Relaxed structures from a DFT study of these cases:
- the reaction Ti(OCH3)* + CH3OH(g) → Ti(OCH3)2* + H* (on O) at a top Ti atom (originally bonded to 5 O) on bare rutile TiO2(110)
- a top Ti atom (originally bonded to 5 O) carrying 1 OCH3 (the surface has 1 H on its O atoms) on bare rutile TiO2(110)
- a top Ti atom (originally bonded to 5 O) carrying 2 OCH3 (the surface has 2 H on its O atoms) on bare rutile TiO2(110)

They can include metastable forms and reference structures, such as a clean host or a free molecule. Learned potentials proposed many of the starting structures, and made any amorphous part.

A slab (C2H20O80Ti36), relaxed in r2SCAN+rVV10 with the first 54 atoms held:
138
Lattice="10.9719 0 0 3.3121 10.4601 0 0 0 30" pbc="T T F"
H 0.693 0.504 6
H 3.074 2.247 6
H 5.455 3.991 6
H 7.835 5.734 6
H 10.216 7.477 6
H 12.597 9.221 6
H 6.201 1.511 6.433
O 2.484 1.582 6.391
O 4.865 3.325 6.391
H 8.581 3.255 6.433
H 10.962 4.998 6.433
O 7.245 5.068 6.391
H 2.371 6.741 6.433
O 9.626 6.812 6.391
H 4.751 8.485 6.433
O 12.007 8.555 6.391
H 7.132 10.228 6.433
O 3.415 10.299 6.391
O 6.676 0.872 7.001
O 9.057 2.615 7.001
O 11.438 4.358 7.001
O 2.846 6.102 7.001
O 5.227 7.845 7.001
O 7.608 9.588 7.001
Ti 0 0 8.27
Ti 5.486 0 8.27
O 9.032 0.152 8.27
O 4.321 1.591 8.27
Ti 2.381 1.743 8.27
Ti 7.867 1.743 8.27
O 11.413 1.895 8.27
O 6.701 3.335 8.27
Ti 4.761 3.487 8.27
Ti 10.247 3.487 8.27
O 2.821 3.639 8.27
O 9.082 5.078 8.27
Ti 1.656 5.23 8.27
Ti 7.142 5.23 8.27
O 5.202 5.382 8.27
O 11.463 6.821 8.27
Ti 4.037 6.973 8.27
Ti 9.523 6.973 8.27
O 7.583 7.125 8.27
O 2.871 8.565 8.27
Ti 6.417 8.717 8.27
Ti 11.903 8.717 8.27
O 9.963 8.869 8.27
O 5.252 10.308 8.27
O 6.676 0.872 9.538
O 9.057 2.615 9.538
O 11.438 4.358 9.538
O 2.846 6.102 9.538
O 5.227 7.845 9.538
O 7.608 9.588 9.538
O 2.423 1.752 10.281
O 4.774 3.468 10.293
O 7.144 5.219 10.294
O 9.533 6.972 10.3
O 11.916 8.714 10.295
O 3.327 10.451 10.271
Ti 13.172 9.604 11.429
O 8.654 0.719 11.537
Ti 1.303 0.919 11.528
O 11.01 2.471 11.534
Ti 5.884 4.278 11.473
Ti 11.429 4.356 11.528
O 9.496 4.516 11.512
O 4.79 5.936 11.537
Ti 8.307 6.067 11.453
O 11.873 6.264 11.523
Ti 10.73 7.844 11.468
O 3.298 8.001 11.53
O 5.683 9.714 11.55
Ti 6.683 0.853 11.643
O 4.772 1.013 11.591
Ti 9.064 2.584 11.59
O 7.142 2.761 11.557
O 2.399 4.211 11.562
Ti 2.871 6.094 11.567
O 7.189 7.675 11.555
O 9.568 9.418 11.556
Ti 3.529 2.571 11.685
Ti 5.251 7.832 11.65
Ti 7.613 9.583 11.679
O 2.384 1.691 12.767
O 4.8 3.494 12.846
O 7.173 5.219 12.84
O 9.534 6.966 12.844
O 11.915 8.725 12.838
O 3.331 10.449 12.812
O 6.768 0.84 13.54
O 9.099 2.652 13.545
O 11.335 4.434 13.505
O 2.821 6.179 13.486
O 5.239 7.809 13.538
O 7.621 9.558 13.563
Ti 0.101 0.029 14.616
O 2.757 3.712 14.555
Ti 7.101 5.207 14.633
Ti 9.494 7.003 14.638
Ti 11.933 8.766 14.63
Ti 12.617 5.344 14.651
Ti 4.655 3.402 14.802
Ti 10.192 3.518 14.767
O 4.509 1.63 14.905
O 5.259 5.363 14.931
Ti 5.425 0.004 14.996
O 9.091 0.116 15.004
Ti 7.753 1.667 14.966
O 11.363 1.896 14.976
O 6.715 3.355 15.002
O 9.109 5.087 15.019
O 11.462 6.835 14.974
Ti 4.151 7.05 14.959
O 7.637 7.055 14.982
O 2.846 8.557 14.97
Ti 6.4 8.801 15.021
O 10.016 8.802 14.982
O 5.117 10.147 15.035
Ti 1.878 2.709 15.953
O 6.729 0.814 16.108
O 11.714 4.138 16.054
O 2.873 6.008 16.085
O 5.269 7.766 16.112
O 7.611 9.602 16.118
O 9.064 2.638 16.183
H 3.273 5.255 16.57
O 3.768 3.477 16.669
H 9.537 2.069 16.8
O 1.766 1.669 17.407
H 4.947 2.036 17.594
C 4.5 3.014 17.799
H 3.235 0.363 18.039
H 5.303 3.721 18.03
H 4.902 10.181 18.012
C 2.189 0.611 18.227
H 3.835 2.936 18.661
H 2.057 0.887 19.277

A slab (C2H20O80Ti36), relaxed in r2SCAN+rVV10 with the first 54 atoms held:
138
Lattice="10.9719 0 0 3.3121 10.4601 0 0 0 30" pbc="T T F"
H 0.693 0.504 6
H 3.074 2.247 6
H 5.455 3.991 6
H 7.835 5.734 6
H 10.216 7.477 6
H 12.597 9.221 6
H 6.201 1.511 6.433
O 2.484 1.582 6.391
O 4.865 3.325 6.391
H 8.581 3.255 6.433
H 10.962 4.998 6.433
O 7.245 5.068 6.391
H 2.371 6.741 6.433
O 9.626 6.812 6.391
H 4.751 8.485 6.433
O 12.007 8.555 6.391
H 7.132 10.228 6.433
O 3.415 10.299 6.391
O 6.676 0.872 7.001
O 9.057 2.615 7.001
O 11.438 4.358 7.001
O 2.846 6.102 7.001
O 5.227 7.845 7.001
O 7.608 9.588 7.001
Ti 0 0 8.27
Ti 5.486 0 8.27
O 9.032 0.152 8.27
O 4.321 1.591 8.27
Ti 2.381 1.743 8.27
Ti 7.867 1.743 8.27
O 11.413 1.895 8.27
O 6.701 3.335 8.27
Ti 4.761 3.487 8.27
Ti 10.247 3.487 8.27
O 2.821 3.639 8.27
O 9.082 5.078 8.27
Ti 1.656 5.23 8.27
Ti 7.142 5.23 8.27
O 5.202 5.382 8.27
O 11.463 6.821 8.27
Ti 4.037 6.973 8.27
Ti 9.523 6.973 8.27
O 7.583 7.125 8.27
O 2.871 8.565 8.27
Ti 6.417 8.717 8.27
Ti 11.903 8.717 8.27
O 9.963 8.869 8.27
O 5.252 10.308 8.27
O 6.676 0.872 9.538
O 9.057 2.615 9.538
O 11.438 4.358 9.538
O 2.846 6.102 9.538
O 5.227 7.845 9.538
O 7.608 9.588 9.538
O 2.395 1.702 10.283
O 4.779 3.468 10.281
O 7.161 5.204 10.296
O 9.548 6.958 10.296
O 11.947 8.716 10.298
O 3.337 10.457 10.3
Ti 5.921 4.293 11.429
Ti 10.766 7.864 11.427
Ti 3.478 2.561 11.541
O 7.115 2.756 11.545
O 2.428 4.214 11.524
O 4.801 5.918 11.521
Ti 8.363 6.053 11.457
O 11.889 6.267 11.547
O 7.196 7.65 11.513
O 9.598 9.424 11.511
Ti 13.202 9.636 11.493
O 8.629 0.708 11.555
Ti 1.296 0.82 11.632
Ti 6.661 0.888 11.597
O 4.755 1.006 11.576
O 10.993 2.457 11.562
Ti 9.1 2.564 11.603
O 9.504 4.516 11.553
Ti 2.843 6.11 11.624
Ti 5.262 7.783 11.576
O 3.312 7.994 11.555
O 5.697 9.71 11.586
Ti 11.455 4.337 11.665
Ti 7.658 9.546 11.671
O 2.358 1.8 12.772
O 4.776 3.472 12.828
O 7.162 5.21 12.843
O 9.543 6.972 12.83
O 11.9 8.714 12.849
O 3.317 10.444 12.855
O 9.014 2.647 13.525
O 11.477 4.383 13.529
O 2.862 6.102 13.53
O 5.285 7.725 13.494
O 7.749 9.47 13.509
O 6.692 0.843 13.56
H 1.157 2.135 14.018
Ti 4.696 3.414 14.628
Ti 7.144 5.155 14.625
Ti 9.571 6.959 14.612
Ti 11.945 8.711 14.627
O 5.335 10.21 14.589
O 11.442 1.954 14.696
Ti 6.404 8.538 14.789
Ti 3.446 10.386 14.827
Ti 5.588 0.013 14.903
Ti 10.161 3.441 14.851
Ti 1.807 5.194 14.896
O 2.88 8.57 14.897
O 9.119 0.095 14.999
O 4.34 1.563 14.98
Ti 7.889 1.701 15.011
O 6.709 3.342 14.995
O 2.969 3.764 15.004
O 9.096 5.109 14.978
O 5.266 5.317 14.975
Ti 4.074 6.909 15.015
O 11.45 6.861 14.981
O 7.655 7.06 15.001
O 9.988 8.818 15.017
Ti 2.892 0.746 16.016
O 5.266 7.85 16.023
O 6.711 0.821 16.082
O 9.145 2.583 16.052
O 11.467 4.324 16.15
O 2.833 6.147 16.086
O 7.366 9.788 16.093
O 0.921 0.23 16.625
H 11.089 4.877 16.839
O 3.055 1.789 17.451
H 11.114 1.872 17.621
C 11.206 0.79 17.736
H 10.203 0.363 17.806
H 2.864 3.803 17.764
C 2.915 2.868 18.329
H 0.791 0.559 18.647
H 2.004 2.766 18.925
H 3.776 2.896 19.003

A slab (C2H20O80Ti36), relaxed in r2SCAN+rVV10 with the first 54 atoms held:
138
Lattice="10.9719 0 0 3.3121 10.4601 0 0 0 30" pbc="T T F"
H 0.693 0.504 6
H 3.074 2.247 6
H 5.455 3.991 6
H 7.835 5.734 6
H 10.216 7.477 6
H 12.597 9.221 6
H 6.201 1.511 6.433
O 2.484 1.582 6.391
O 4.865 3.325 6.391
H 8.581 3.255 6.433
H 10.962 4.998 6.433
O 7.245 5.068 6.391
H 2.371 6.741 6.433
O 9.626 6.812 6.391
H 4.751 8.485 6.433
O 12.007 8.555 6.391
H 7.132 10.228 6.433
O 3.415 10.299 6.391
O 6.676 0.872 7.001
O 9.057 2.615 7.001
O 11.438 4.358 7.001
O 2.846 6.102 7.001
O 5.227 7.845 7.001
O 7.608 9.588 7.001
Ti 0 0 8.27
Ti 5.486 0 8.27
O 9.032 0.152 8.27
O 4.321 1.591 8.27
Ti 2.381 1.743 8.27
Ti 7.867 1.743 8.27
O 11.413 1.895 8.27
O 6.701 3.335 8.27
Ti 4.761 3.487 8.27
Ti 10.247 3.487 8.27
O 2.821 3.639 8.27
O 9.082 5.078 8.27
Ti 1.656 5.23 8.27
Ti 7.142 5.23 8.27
O 5.202 5.382 8.27
O 11.463 6.821 8.27
Ti 4.037 6.973 8.27
Ti 9.523 6.973 8.27
O 7.583 7.125 8.27
O 2.871 8.565 8.27
Ti 6.417 8.717 8.27
Ti 11.903 8.717 8.27
O 9.963 8.869 8.27
O 5.252 10.308 8.27
O 6.676 0.872 9.538
O 9.057 2.615 9.538
O 11.438 4.358 9.538
O 2.846 6.102 9.538
O 5.227 7.845 9.538
O 7.608 9.588 9.538
O 2.426 1.711 10.281
O 4.791 3.457 10.288
O 7.159 5.201 10.294
O 9.552 6.95 10.301
O 11.942 8.696 10.298
O 3.348 10.428 10.29
Ti 5.947 4.257 11.43
Ti 13.204 9.564 11.425
O 8.655 0.697 11.512
O 11.014 2.445 11.491
O 2.423 4.194 11.506
O 4.808 5.925 11.529
Ti 8.37 6.019 11.457
O 7.197 7.659 11.536
Ti 10.785 7.786 11.457
O 9.582 9.401 11.528
Ti 6.718 0.805 11.632
Ti 1.327 0.879 11.575
O 4.778 1.005 11.592
Ti 3.559 2.492 11.603
Ti 9.098 2.549 11.618
O 7.137 2.757 11.584
Ti 11.495 4.297 11.588
O 9.505 4.507 11.556
Ti 2.912 6.042 11.631
O 11.889 6.249 11.572
O 3.299 7.985 11.592
O 5.688 9.713 11.581
Ti 5.275 7.807 11.671
Ti 7.652 9.526 11.662
O 2.383 1.75 12.774
O 4.739 3.516 12.835
O 7.153 5.228 12.83
O 9.536 6.968 12.833
O 11.914 8.721 12.839
O 10.976 0.037 12.851
O 6.787 0.793 13.519
O 9.163 2.553 13.528
O 11.468 4.277 13.499
O 2.892 6.002 13.537
O 5.277 7.787 13.543
O 7.664 9.511 13.535
Ti 0.022 0.031 14.646
Ti 7.122 5.169 14.614
Ti 9.552 6.972 14.619
Ti 11.937 8.723 14.619
Ti 4.726 3.388 14.652
Ti 10.256 3.529 14.767
O 4.581 1.638 14.895
Ti 7.769 1.642 14.95
O 6.725 3.323 14.913
O 9.116 5.049 14.921
Ti 1.758 5.328 14.943
O 11.473 6.821 14.936
O 2.884 8.599 14.92
O 9.091 0.095 15.014
O 5.288 5.317 14.985
Ti 4.115 6.974 15.024
O 7.675 7.01 15.009
Ti 6.483 8.61 14.987
O 10.032 8.776 14.973
O 5.17 10.131 15.045
Ti 8.738 10.45 14.97
O 11.322 1.807 15.33
O 2.935 3.67 15.312
H 2.235 0.266 15.776
O 11.519 4.265 16.011
O 6.747 0.782 16.084
O 2.838 6.182 16.09
O 5.304 7.742 16.113
O 7.611 9.547 16.066
O 8.99 2.672 16.158
Ti 1.719 2.708 16.407
H 9.437 2.12 16.808
O 2.557 1.167 16.956
O 1.542 3.198 18.142
C 2.863 0.509 18.167
H 5.724 9.973 18.171
H 3.944 0.398 18.253
H 11.06 4.626 18.482
H 1.762 5.215 18.538
C 12.079 4.375 18.786
H 2.475 1.105 18.997
H 12.103 4.208 19.866

A slab (C2H20O80Ti36), relaxed in r2SCAN+rVV10 with the first 54 atoms held:
138
Lattice="10.9719 0 0 3.3121 10.4601 0 0 0 30" pbc="T T F"
H 0.693 0.504 6
H 3.074 2.247 6
H 5.455 3.991 6
H 7.835 5.734 6
H 10.216 7.477 6
H 12.597 9.221 6
H 6.201 1.511 6.433
O 2.484 1.582 6.391
O 4.865 3.325 6.391
H 8.581 3.255 6.433
H 10.962 4.998 6.433
O 7.245 5.068 6.391
H 2.371 6.741 6.433
O 9.626 6.812 6.391
H 4.751 8.485 6.433
O 12.007 8.555 6.391
H 7.132 10.228 6.433
O 3.415 10.299 6.391
O 6.676 0.872 7.001
O 9.057 2.615 7.001
O 11.438 4.358 7.001
O 2.846 6.102 7.001
O 5.227 7.845 7.001
O 7.608 9.588 7.001
Ti 0 0 8.27
Ti 5.486 0 8.27
O 9.032 0.152 8.27
O 4.321 1.591 8.27
Ti 2.381 1.743 8.27
Ti 7.867 1.743 8.27
O 11.413 1.895 8.27
O 6.701 3.335 8.27
Ti 4.761 3.487 8.27
Ti 10.247 3.487 8.27
O 2.821 3.639 8.27
O 9.082 5.078 8.27
Ti 1.656 5.23 8.27
Ti 7.142 5.23 8.27
O 5.202 5.382 8.27
O 11.463 6.821 8.27
Ti 4.037 6.973 8.27
Ti 9.523 6.973 8.27
O 7.583 7.125 8.27
O 2.871 8.565 8.27
Ti 6.417 8.717 8.27
Ti 11.903 8.717 8.27
O 9.963 8.869 8.27
O 5.252 10.308 8.27
O 6.676 0.872 9.538
O 9.057 2.615 9.538
O 11.438 4.358 9.538
O 2.846 6.102 9.538
O 5.227 7.845 9.538
O 7.608 9.588 9.538
O 2.384 1.709 10.282
O 4.786 3.477 10.273
O 7.162 5.21 10.293
O 9.551 6.964 10.295
O 11.945 8.713 10.296
O 3.338 10.457 10.297
Ti 5.908 4.321 11.432
Ti 10.776 7.867 11.445
Ti 3.5 2.534 11.531
O 7.11 2.754 11.54
O 2.417 4.212 11.522
O 9.51 4.519 11.539
O 4.798 5.925 11.524
Ti 8.361 6.07 11.456
O 7.191 7.656 11.518
O 9.596 9.424 11.508
Ti 13.207 9.646 11.482
O 8.628 0.717 11.55
Ti 6.677 0.87 11.572
O 4.764 1.007 11.561
O 10.991 2.459 11.566
Ti 9.063 2.597 11.607
Ti 11.475 4.336 11.581
O 11.885 6.254 11.551
Ti 5.247 7.827 11.575
O 3.305 7.989 11.556
O 5.695 9.713 11.588
Ti 1.275 0.882 11.686
Ti 2.855 6.104 11.652
Ti 7.643 9.551 11.655
O 2.4 1.79 12.766
O 4.766 3.489 12.821
O 7.167 5.21 12.835
O 9.545 6.967 12.828
O 11.902 8.713 12.851
O 3.308 10.44 12.854
O 8.986 2.668 13.521
O 11.465 4.371 13.532
O 2.854 6.093 13.544
O 5.263 7.734 13.498
O 7.751 9.483 13.503
O 6.694 0.829 13.558
Ti 4.688 3.434 14.623
Ti 7.164 5.142 14.623
Ti 9.572 6.934 14.615
Ti 11.979 8.71 14.641
O 5.348 10.222 14.586
Ti 10.306 3.415 14.674
Ti 0.156 0.038 14.824
O 11.214 1.871 14.829
Ti 6.394 8.537 14.784
Ti 1.82 5.196 14.942
O 2.858 8.575 14.927
Ti 8.875 10.408 14.899
O 9.074 0.113 15.03
O 4.361 1.565 14.961
Ti 7.801 1.654 14.959
O 6.693 3.33 14.964
O 2.957 3.757 15.037
O 9.084 5.1 14.975
O 5.266 5.323 14.977
Ti 4.064 6.94 15.023
O 11.446 6.856 14.999
O 7.648 7.068 14.981
O 9.973 8.809 15.03
Ti 2.924 0.768 15.992
O 5.269 7.856 16.028
O 6.692 0.822 16.078
O 9.028 2.676 16.148
O 11.434 4.303 16.143
O 2.837 6.149 16.106
O 7.381 9.786 16.084
O 1.004 0.202 16.661
H 10.919 4.906 16.689
H 9.493 2.12 16.782
O 3.099 1.799 17.439
H 11.285 1.863 17.692
C 0.349 0.769 17.774
H 2.243 3.621 17.838
H 10.304 0.366 17.859
C 2.917 2.891 18.293
H 3.884 3.369 18.48
H 0.889 0.516 18.69
H 2.502 2.558 19.25

A slab (C2H20O80Ti36), relaxed in r2SCAN+rVV10 with the first 54 atoms held:
138
Lattice="10.9719 0 0 3.3121 10.4601 0 0 0 30" pbc="T T F"
H 0.693 0.504 6
H 3.074 2.247 6
H 5.455 3.991 6
H 7.835 5.734 6
H 10.216 7.477 6
H 12.597 9.221 6
H 6.201 1.511 6.433
O 2.484 1.582 6.391
O 4.865 3.325 6.391
H 8.581 3.255 6.433
H 10.962 4.998 6.433
O 7.245 5.068 6.391
H 2.371 6.741 6.433
O 9.626 6.812 6.391
H 4.751 8.485 6.433
O 12.007 8.555 6.391
H 7.132 10.228 6.433
O 3.415 10.299 6.391
O 6.676 0.872 7.001
O 9.057 2.615 7.001
O 11.438 4.358 7.001
O 2.846 6.102 7.001
O 5.227 7.845 7.001
O 7.608 9.588 7.001
Ti 0 0 8.27
Ti 5.486 0 8.27
O 9.032 0.152 8.27
O 4.321 1.591 8.27
Ti 2.381 1.743 8.27
Ti 7.867 1.743 8.27
O 11.413 1.895 8.27
O 6.701 3.335 8.27
Ti 4.761 3.487 8.27
Ti 10.247 3.487 8.27
O 2.821 3.639 8.27
O 9.082 5.078 8.27
Ti 1.656 5.23 8.27
Ti 7.142 5.23 8.27
O 5.202 5.382 8.27
O 11.463 6.821 8.27
Ti 4.037 6.973 8.27
Ti 9.523 6.973 8.27
O 7.583 7.125 8.27
O 2.871 8.565 8.27
Ti 6.417 8.717 8.27
Ti 11.903 8.717 8.27
O 9.963 8.869 8.27
O 5.252 10.308 8.27
O 6.676 0.872 9.538
O 9.057 2.615 9.538
O 11.438 4.358 9.538
O 2.846 6.102 9.538
O 5.227 7.845 9.538
O 7.608 9.588 9.538
O 0.019 0.012 10.3
O 2.389 1.747 10.308
O 4.765 3.491 10.293
O 7.158 5.241 10.295
O 9.52 6.972 10.291
O 11.917 8.72 10.28
Ti 10.662 7.87 11.392
Ti 13.121 9.651 11.396
O 4.75 1.029 11.539
Ti 3.54 2.656 11.473
O 7.12 2.763 11.533
Ti 5.968 4.429 11.493
O 9.504 4.518 11.546
O 11.874 6.263 11.524
O 3.285 8.01 11.534
O 5.668 9.75 11.525
O 8.631 0.7 11.552
Ti 6.658 0.915 11.586
Ti 1.264 0.978 11.619
O 11.01 2.459 11.558
O 2.419 4.204 11.564
Ti 11.41 4.407 11.576
O 4.793 5.951 11.57
Ti 8.239 6.087 11.593
O 7.178 7.697 11.58
Ti 5.207 7.899 11.64
O 9.555 9.424 11.559
Ti 9.058 2.627 11.678
Ti 2.837 6.134 11.652
Ti 7.593 9.621 11.66
O 4.807 3.452 12.784
O 7.149 5.226 12.826
O 9.563 6.968 12.819
O 11.911 8.705 12.828
O 2.39 1.724 12.871
O 3.336 10.425 12.851
O 6.681 0.883 13.521
O 9.064 2.597 13.528
O 11.417 4.394 13.509
O 2.812 6.154 13.518
O 5.194 7.961 13.538
O 7.546 9.634 13.546
Ti 4.807 3.488 14.547
Ti 10.862 0.047 14.624
Ti 9.528 6.972 14.595
Ti 11.89 8.696 14.586
Ti 10.331 3.569 14.843
O 2.905 3.716 14.809
O 5.196 5.335 14.814
O 4.3 1.658 14.923
Ti 7.746 1.682 14.877
O 11.397 1.856 14.858
O 6.69 3.347 14.928
O 9.095 5.12 14.932
O 7.649 7.134 14.862
O 9.97 8.837 14.926
O 9.029 0.129 14.955
Ti 12.642 5.298 14.974
O 11.433 6.871 14.979
Ti 4.031 6.981 14.951
O 2.821 8.609 14.969
Ti 6.45 8.619 14.963
Ti 8.724 10.448 14.994
Ti 2.381 1.947 15.068
Ti 7.129 5.221 15.074
O 5.031 10.263 15.476
O 11.474 4.324 16.023
O 6.655 0.883 16.051
O 9.059 2.625 16.114
O 2.863 6.115 16.067
O 5.32 7.672 16.06
O 7.567 9.591 16.076
O 2.496 2.145 16.841
H 8.717 3.113 16.871
O 7.063 5.329 16.879
C 4.624 10.175 16.879
H 4.099 9.237 17.034
H 0.683 0.576 17.123
H 6.515 6.033 17.253
H 3.346 3.916 17.433
H 4.417 2.474 17.49
H 5.515 10.211 17.502
C 3.395 2.843 17.657
H 3.136 2.69 18.707

A slab (C2H20O80Ti36), relaxed in r2SCAN+rVV10 with the first 54 atoms held:
138
Lattice="10.9719 0 0 3.3121 10.4601 0 0 0 30" pbc="T T F"
H 0.693 0.504 6
H 3.074 2.247 6
H 5.455 3.991 6
H 7.835 5.734 6
H 10.216 7.477 6
H 12.597 9.221 6
H 6.201 1.511 6.433
O 2.484 1.582 6.391
O 4.865 3.325 6.391
H 8.581 3.255 6.433
H 10.962 4.998 6.433
O 7.245 5.068 6.391
H 2.371 6.741 6.433
O 9.626 6.812 6.391
H 4.751 8.485 6.433
O 12.007 8.555 6.391
H 7.132 10.228 6.433
O 3.415 10.299 6.391
O 6.676 0.872 7.001
O 9.057 2.615 7.001
O 11.438 4.358 7.001
O 2.846 6.102 7.001
O 5.227 7.845 7.001
O 7.608 9.588 7.001
Ti 0 0 8.27
Ti 5.486 0 8.27
O 9.032 0.152 8.27
O 4.321 1.591 8.27
Ti 2.381 1.743 8.27
Ti 7.867 1.743 8.27
O 11.413 1.895 8.27
O 6.701 3.335 8.27
Ti 4.761 3.487 8.27
Ti 10.247 3.487 8.27
O 2.821 3.639 8.27
O 9.082 5.078 8.27
Ti 1.656 5.23 8.27
Ti 7.142 5.23 8.27
O 5.202 5.382 8.27
O 11.463 6.821 8.27
Ti 4.037 6.973 8.27
Ti 9.523 6.973 8.27
O 7.583 7.125 8.27
O 2.871 8.565 8.27
Ti 6.417 8.717 8.27
Ti 11.903 8.717 8.27
O 9.963 8.869 8.27
O 5.252 10.308 8.27
O 6.676 0.872 9.538
O 9.057 2.615 9.538
O 11.438 4.358 9.538
O 2.846 6.102 9.538
O 5.227 7.845 9.538
O 7.608 9.588 9.538
O 2.399 1.706 10.285
O 4.778 3.463 10.283
O 7.166 5.199 10.297
O 9.554 6.95 10.299
O 11.946 8.706 10.299
O 3.338 10.459 10.296
Ti 5.922 4.288 11.429
Ti 10.775 7.837 11.436
O 2.429 4.213 11.531
O 4.807 5.922 11.512
Ti 8.35 6.063 11.461
O 7.204 7.653 11.491
O 9.589 9.418 11.503
Ti 13.184 9.648 11.476
O 8.627 0.7 11.552
Ti 1.296 0.831 11.622
Ti 6.679 0.879 11.62
O 4.75 0.996 11.574
O 11 2.457 11.57
Ti 3.484 2.561 11.556
O 7.112 2.753 11.556
O 9.51 4.516 11.573
O 11.889 6.264 11.564
Ti 5.242 7.789 11.555
O 3.318 7.997 11.557
Ti 7.668 9.552 11.577
O 5.701 9.714 11.573
Ti 9.092 2.587 11.683
Ti 11.453 4.32 11.665
Ti 2.847 6.1 11.651
O 2.358 1.795 12.777
O 4.773 3.479 12.83
O 7.157 5.218 12.84
O 9.535 6.978 12.84
O 11.897 8.722 12.846
O 3.316 10.441 12.849
O 9.025 2.617 13.54
O 11.485 4.367 13.546
O 2.886 6.107 13.531
O 5.32 7.717 13.483
O 7.746 9.451 13.493
O 6.697 0.834 13.554
H 1.148 2.108 14.062
Ti 4.693 3.419 14.638
Ti 7.146 5.169 14.626
Ti 9.571 6.955 14.625
Ti 6.499 8.599 14.611
Ti 11.94 8.706 14.623
O 5.338 10.185 14.564
O 11.456 1.909 14.758
Ti 3.415 10.381 14.787
Ti 5.637 0.044 14.94
O 2.887 8.554 14.88
O 9.133 0.09 15.005
O 4.351 1.566 14.97
Ti 7.946 1.762 15.012
O 6.717 3.358 14.997
Ti 10.27 3.521 15.004
O 2.995 3.789 15.027
Ti 1.697 5.138 15.008
O 9.081 5.114 14.96
O 5.271 5.347 14.986
Ti 3.997 6.837 14.957
O 11.458 6.864 14.951
O 7.639 7.076 15.004
O 9.997 8.818 15.023
Ti 2.892 0.735 15.974
O 6.736 0.843 16.087
O 9.148 2.581 16.093
O 11.458 4.342 16.107
O 2.842 6.172 16.101
O 5.25 7.885 16.077
O 7.37 9.788 16.066
O 0.946 0.035 16.635
H 4.849 8.596 16.607
O 2.974 1.78 17.411
H 10.862 1.546 17.601
C 0.228 0.52 17.769
H 13.635 10.351 17.945
H 1.617 3.21 18.019
H 3.324 3.671 18.104
C 2.62 2.846 18.251
H 0.876 0.487 18.646
H 2.667 2.521 19.294
